Mg2InPO2 (I4/mmm)

Mg2InPO2 was derived from Mg2ScPO2 (I4/mmm; itself a randomly generated crystal) by replacing Sc by In.

VASP relaxed the cell in PBEsol, with PBE PAW potentials (O, Mg, P, In_d), a 520 eV cutoff, Gaussian smearing of 0.1 eV. A copy was also relaxed with the machine-learned potential SevenNet-l3i5.

Computing times, on virtual CPUs of a shared server
Method | k-points | One run
PBEsol (VASP) | 10×10×10 | 99 s on 1 CPU
SevenNet-l3i5 | n/a | under 1 s on 1 CPU
One run is the wall time to compute the 6-atom cell from scratch, at fixed geometry with those k-points, plus any analysis of its bands, orbitals and charges, which differs between methods.

A machine-learned potential finds that this structure, once disturbed, distorts and gains at least 52 meV per atom. The density of states is a broadened average over interpolated bands, and can be 20% or more from the value at the Fermi level itself. The formation energy's elemental references include orthorhombic P.

Property | PBEsol | SevenNet-l3i5
Formation energy (eV/atom) | −1.603 | −1.525
Volume per atom (Å³) | 14.41 | 14.90
Density of states at E_F (states/eV per atom) | 0.12 | n/a

It has no band gap in PBEsol, and the states at the Fermi level are mainly P p, O p and In s.

At 0 K, SevenNet-l3i5 finds it unstable, with imaginary vibration at the zone centre (down to 93i cm⁻¹).

The crystal is tetragonal (I4/mmm). Its primitive cell in POSCAR format:
Mg2InPO2
1.0
0 -3.8644 0
-3.8644 0 0
1.9322 -1.9322 -5.7877
O Mg P In
2 2 1 1
Direct
0.2969 0.7031 0.4062
0.7031 0.2969 0.5938
0.25 0.25 0.5
0.75 0.75 0.5
0 0 0
0.5 0.5 0